Relaxed surfaces of Ti8GeSi7 (P-1)

Miller indices refer to the conventional cell with roughly a = 8.3 Å, b = 8.3 Å, c = 8.9 Å, alpha = 110.1°, beta = 110.0°, gamma = 105.4°. A slab's termination, or an adsorbate's site, needn't be the most stable one. Unless it was free, the lattice is the bulk crystal's, which may come from another functional.

A (1-11) slab (4 Ge, 28 Si and 32 Ti atoms), relaxed in r2SCAN:
64
Lattice="9.784 0 0 -0.0033 10.0081 0 0 0 22.7963" pbc="T T F"
Ge 8.077 0.78 7.179
Si 3.201 6.754 7.224
Si 3.2 1.758 7.25
Si 8.095 5.765 7.261
Ti 5.558 0.613 7.674
Ti 0.696 1.902 7.667
Ti 5.58 5.616 7.67
Ti 0.688 6.901 7.676
Si 4.978 3.177 7.921
Si 0.089 4.344 7.927
Si 4.979 8.175 7.909
Si 0.094 9.339 7.926
Ti 2.669 9.367 8.047
Ti 7.557 3.188 8.095
Ti 2.671 4.364 8.082
Ti 7.562 8.152 8.089
Si 1.004 0.674 9.813
Si 5.915 1.859 9.813
Si 1.017 5.663 9.824
Si 5.916 6.86 9.815
Ti 8.218 0.647 9.91
Ti 3.338 1.867 9.906
Ti 8.22 5.649 9.914
Ti 3.344 6.821 9.85
Ti 0.437 3.126 10.382
Ti 5.335 4.389 10.377
Ti 0.419 8.12 10.378
Ti 5.369 9.407 10.372
Si 7.655 3.257 10.611
Si 2.756 4.235 10.595
Si 7.658 8.259 10.606
Ge 2.785 9.212 10.592
Si 3.722 0.778 12.202
Si 8.607 1.756 12.185
Ge 3.689 5.809 12.205
Si 8.6 6.762 12.19
Ti 1.142 0.624 12.419
Ti 6.041 1.887 12.414
Ti 1.105 5.614 12.424
Ti 6.055 6.901 12.419
Ti 3.14 3.146 12.891
Ti 8.043 4.366 12.886
Ti 3.131 8.2 12.946
Ti 8.038 9.372 12.882
Si 0.563 3.154 12.984
Si 5.474 4.339 12.984
Si 0.559 8.162 12.981
Si 5.457 9.358 12.972
Ti 3.807 0.649 14.714
Ti 8.705 1.825 14.701
Ti 3.805 5.654 14.749
Ti 8.696 6.869 14.707
Si 6.389 0.669 14.869
Si 1.5 1.836 14.875
Si 6.38 5.682 14.871
Si 1.495 6.846 14.887
Ti 5.782 3.111 15.129
Ti 0.92 4.4 15.122
Ti 5.786 8.12 15.12
Ti 0.895 9.405 15.126
Si 3.278 3.255 15.546
Si 8.164 9.256 15.535
Ge 8.184 4.233 15.618
Si 3.274 8.267 15.572

A (1-11) slab with H added as an adsorbate (4 Ge, 1 H, 28 Si and 32 Ti atoms), relaxed in r2SCAN with the first 32 atoms held:
65
Lattice="9.784 0 0 -0.0033 10.0081 0 0 0 22.7963" pbc="T T F"
Ge 8.077 0.78 5.929
Si 3.2 1.758 6
Si 8.095 5.765 6.011
Si 3.201 6.754 5.974
Ti 5.558 0.613 6.424
Ti 0.696 1.902 6.417
Ti 5.58 5.616 6.42
Ti 0.688 6.901 6.426
Si 4.978 3.177 6.671
Si 0.089 4.344 6.677
Si 4.979 8.175 6.659
Si 0.094 9.339 6.676
Ti 7.557 3.188 6.845
Ti 2.671 4.364 6.832
Ti 7.562 8.152 6.839
Ti 2.669 9.367 6.797
Si 1.004 0.674 8.563
Si 5.915 1.859 8.563
Si 1.017 5.663 8.574
Ti 3.344 6.821 8.6
Si 5.916 6.86 8.565
Ti 8.218 0.647 8.66
Ti 3.338 1.867 8.656
Ti 8.22 5.649 8.664
Ti 0.437 3.126 9.132
Ti 5.335 4.389 9.127
Ti 0.419 8.12 9.128
Ti 5.369 9.407 9.122
Si 2.756 4.235 9.345
Ge 2.785 9.212 9.342
Si 7.655 3.257 9.361
Si 7.658 8.259 9.356
Si 3.73 0.773 10.945
Si 8.613 1.759 10.933
Si 8.608 6.765 10.94
Ge 3.696 5.807 10.952
Ti 1.145 0.63 11.168
Ti 6.047 1.884 11.163
Ti 1.115 5.618 11.177
Ti 6.056 6.901 11.171
Ti 3.146 3.138 11.632
Ti 8.052 4.363 11.63
Ti 8.047 9.372 11.629
Si 0.571 3.157 11.733
Si 5.481 4.337 11.725
Si 0.57 8.164 11.73
Ti 3.141 8.197 11.691
Si 5.466 9.359 11.726
Ti 8.712 1.824 13.449
Ti 3.835 0.679 13.458
Ti 3.841 5.669 13.503
Ti 8.71 6.875 13.458
Si 6.395 0.68 13.615
Si 1.506 1.84 13.627
Si 6.417 5.674 13.584
Si 1.5 6.842 13.641
Ti 5.784 3.12 13.881
Ti 0.922 4.401 13.874
Ti 5.749 8.115 13.881
Ti 0.859 9.411 13.876
Si 3.281 3.274 14.29
Si 3.209 8.381 14.286
Si 8.143 9.253 14.283
Ge 8.191 4.228 14.375
H 4.334 7.106 14.742

A (1-11) slab with H added as an adsorbate (4 Ge, 1 H, 28 Si and 32 Ti atoms), relaxed in r2SCAN with the first 32 atoms held:
65
Lattice="9.784 0 0 -0.0033 10.0081 0 0 0 22.7963" pbc="T T F"
Ge 8.077 0.78 5.929
Si 3.2 1.758 6
Si 8.095 5.765 6.011
Si 3.201 6.754 5.974
Ti 5.558 0.613 6.424
Ti 0.696 1.902 6.417
Ti 5.58 5.616 6.42
Ti 0.688 6.901 6.426
Si 4.978 3.177 6.671
Si 0.089 4.344 6.677
Si 4.979 8.175 6.659
Si 0.094 9.339 6.676
Ti 7.557 3.188 6.845
Ti 2.671 4.364 6.832
Ti 7.562 8.152 6.839
Ti 2.669 9.367 6.797
Si 1.004 0.674 8.563
Si 5.915 1.859 8.563
Si 1.017 5.663 8.574
Ti 3.344 6.821 8.6
Si 5.916 6.86 8.565
Ti 8.218 0.647 8.66
Ti 3.338 1.867 8.656
Ti 8.22 5.649 8.664
Ti 0.437 3.126 9.132
Ti 5.335 4.389 9.127
Ti 0.419 8.12 9.128
Ti 5.369 9.407 9.122
Si 2.756 4.235 9.345
Ge 2.785 9.212 9.342
Si 7.655 3.257 9.361
Si 7.658 8.259 9.356
Si 3.729 0.777 10.947
Si 8.615 1.761 10.934
Si 8.608 6.76 10.935
Ge 3.708 5.801 10.96
Ti 1.151 0.638 11.161
Ti 6.051 1.878 11.161
Ti 1.13 5.628 11.187
Ti 6.063 6.898 11.169
Ti 3.145 3.144 11.636
Ti 8.051 4.363 11.635
Ti 8.037 9.374 11.63
Si 0.571 3.163 11.74
Si 5.483 4.326 11.729
Si 0.559 8.185 11.705
Ti 3.13 8.193 11.7
Si 5.46 9.352 11.719
Ti 8.707 6.873 13.449
Ti 3.815 0.633 13.458
Ti 8.705 1.819 13.453
Ti 3.8 5.62 13.532
Si 6.393 0.662 13.614
Si 1.499 1.833 13.62
Si 6.396 5.676 13.61
Si 1.471 6.9 13.591
Ti 5.811 3.108 13.875
Ti 0.97 4.406 13.872
Ti 5.789 8.113 13.862
Ti 0.898 9.402 13.87
Si 3.318 3.177 14.282
Si 3.273 8.28 14.331
Si 8.167 9.254 14.287
Ge 8.213 4.235 14.366
H 2.239 5.588 14.591

A (1-11) slab (4 Ge, 28 Si and 32 Ti atoms), relaxed in HSE06+D4 with the first 32 atoms held:
64
Lattice="9.784 0 0 -0.0033 10.0081 0 0 0 22.7963" pbc="T T F"
Ge 8.077 0.78 5.929
Si 3.2 1.758 6
Si 8.095 5.765 6.011
Si 3.201 6.754 5.974
Ti 5.558 0.613 6.424
Ti 0.696 1.902 6.417
Ti 5.58 5.616 6.42
Ti 0.688 6.901 6.426
Si 4.978 3.177 6.671
Si 0.089 4.344 6.677
Si 4.979 8.175 6.659
Si 0.094 9.339 6.676
Ti 7.557 3.188 6.845
Ti 2.671 4.364 6.832
Ti 7.562 8.152 6.839
Ti 2.669 9.367 6.797
Si 1.004 0.674 8.563
Si 5.915 1.859 8.563
Si 1.017 5.663 8.574
Ti 3.344 6.821 8.6
Si 5.916 6.86 8.565
Ti 8.218 0.647 8.66
Ti 3.338 1.867 8.656
Ti 8.22 5.649 8.664
Ti 0.437 3.126 9.132
Ti 5.335 4.389 9.127
Ti 0.419 8.12 9.128
Ti 5.369 9.407 9.122
Si 2.756 4.235 9.345
Ge 2.785 9.212 9.342
Si 7.655 3.257 9.361
Si 7.658 8.259 9.356
Si 3.724 0.783 10.928
Si 8.609 1.745 10.913
Ge 3.691 5.811 10.932
Si 8.601 6.752 10.919
Ti 1.146 0.618 11.141
Ti 6.042 1.887 11.14
Ti 1.106 5.608 11.148
Ti 6.057 6.901 11.144
Ti 3.155 3.14 11.597
Ti 8.06 4.367 11.597
Ti 8.054 9.374 11.592
Si 0.575 3.154 11.691
Si 5.488 4.333 11.688
Si 0.571 8.162 11.689
Ti 3.148 8.198 11.658
Si 5.472 9.353 11.679
Ti 3.824 0.649 13.421
Ti 8.721 1.812 13.407
Ti 8.712 6.862 13.416
Ti 3.821 5.653 13.459
Si 6.399 0.67 13.577
Si 1.511 1.826 13.583
Si 6.388 5.684 13.577
Si 1.506 6.837 13.595
Ti 5.801 3.102 13.82
Ti 0.941 4.401 13.814
Ti 5.804 8.112 13.812
Ti 0.914 9.405 13.821
Si 3.302 3.257 14.212
Si 3.299 8.271 14.242
Si 8.19 9.245 14.202
Ge 8.211 4.223 14.288

A (1-11) slab with H added as an adsorbate (4 Ge, 1 H, 28 Si and 32 Ti atoms), relaxed in HSE06+D4 with the first 32 atoms held:
65
Lattice="9.784 0 0 -0.0033 10.0081 0 0 0 22.7963" pbc="T T F"
Ge 8.077 0.78 5.929
Si 3.2 1.758 6
Si 8.095 5.765 6.011
Si 3.201 6.754 5.974
Ti 5.558 0.613 6.424
Ti 0.696 1.902 6.417
Ti 5.58 5.616 6.42
Ti 0.688 6.901 6.426
Si 4.978 3.177 6.671
Si 0.089 4.344 6.677
Si 4.979 8.175 6.659
Si 0.094 9.339 6.676
Ti 7.557 3.188 6.845
Ti 2.671 4.364 6.832
Ti 7.562 8.152 6.839
Ti 2.669 9.367 6.797
Si 1.004 0.674 8.563
Si 5.915 1.859 8.563
Si 1.017 5.663 8.574
Ti 3.344 6.821 8.6
Si 5.916 6.86 8.565
Ti 8.218 0.647 8.66
Ti 3.338 1.867 8.656
Ti 8.22 5.649 8.664
Ti 0.437 3.126 9.132
Ti 5.335 4.389 9.127
Ti 0.419 8.12 9.128
Ti 5.369 9.407 9.122
Si 2.756 4.235 9.345
Ge 2.785 9.212 9.342
Si 7.655 3.257 9.361
Si 7.658 8.259 9.356
Si 3.739 0.779 10.924
Si 8.62 1.748 10.913
Ge 3.705 5.808 10.928
Si 8.614 6.754 10.923
Ti 1.156 0.626 11.146
Ti 6.056 1.887 11.145
Ti 1.123 5.613 11.153
Ti 6.06 6.904 11.155
Ti 3.162 3.13 11.587
Ti 8.07 4.364 11.591
Ti 3.165 8.192 11.646
Ti 8.065 9.374 11.589
Si 0.586 3.16 11.69
Si 5.498 4.33 11.681
Si 0.587 8.17 11.686
Si 5.483 9.356 11.683
Ti 3.864 0.684 13.422
Ti 8.735 1.816 13.413
Ti 8.738 6.87 13.426
Ti 3.865 5.666 13.463
Si 6.439 5.676 13.539
Si 6.414 0.684 13.574
Si 1.524 1.828 13.584
Si 1.518 6.829 13.597
Ti 5.809 3.113 13.828
Ti 0.95 4.401 13.821
Ti 5.776 8.107 13.821
Ti 0.882 9.41 13.824
Si 3.31 3.275 14.207
Si 3.235 8.389 14.2
Si 8.173 9.244 14.201
Ge 8.223 4.217 14.298
H 4.366 7.099 14.668
